Relaxed crystal structures

Sr3Bi2 (R-3c), relaxed in r2SCAN+rVV10:
{"group": "R-3c", "cell": {"a": 8.549, "c": 21.587}, "sites": [["Sr", "18e", 0.2877, 0, 0.25], ["Bi", "12c", 0, 0, 0.1407]]}

NaSrBi (Pnma), relaxed in r2SCAN+rVV10:
{"group": "Pnma", "cell": {"a": 8.341, "b": 4.935, "c": 9.652}, "sites": [["Sr", "4c", 0.0349, 0.25, 0.6835], ["Na", "4c", 0.1377, 0.25, 0.0613], ["Bi", "4c", 0.2509, 0.25, 0.3789]]}

CsSrBi (P63/mmc), relaxed in r2SCAN+rVV10:
{"group": "P6_3/mmc", "cell": {"a": 6.124, "c": 7.427}, "sites": [["Cs", "2a", 0, 0, 0], ["Sr", "2c", "1/3", "2/3", 0.25], ["Bi", "2d", "1/3", "2/3", 0.75]]}

Cs3Sr2CaBi3 (Pmmn), relaxed in r2SCAN+rVV10:
{"group": "Pmmn", "origin": 2, "cell": {"a": 16.97, "b": 5.653, "c": 8.925}, "sites": [["Ca", "2b", 0.25, 0.75, 0.0014], ["Sr", "4f", 0.4161, 0.25, 0.0015], ["Bi", "2a", 0.25, 0.25, 0.1965], ["Bi", "4f", 0.5882, 0.25, 0.1967], ["Cs", "2a", 0.25, 0.25, 0.6354], ["Cs", "4f", 0.5842, 0.25, 0.6313]]}

CsSrBi (P-62m), relaxed in r2SCAN+rVV10:
{"group": "P-62m", "cell": {"a": 9.015, "c": 5.822}, "sites": [["Cs", "3g", 0.5678, 0, 0.5], ["Sr", "3f", 0.2684, 0, 0], ["Bi", "2c", "1/3", "2/3", 0], ["Bi", "1b", 0, 0, 0.5]]}

CsSrBi (F-43m), relaxed in r2SCAN+rVV10:
{"group": "F-43m", "cell": {"a": 8.475}, "sites": [["Cs", "4a", 0, 0, 0], ["Sr", "4b", 0.5, 0.5, 0.5], ["Bi", "4c", 0.25, 0.25, 0.25]]}
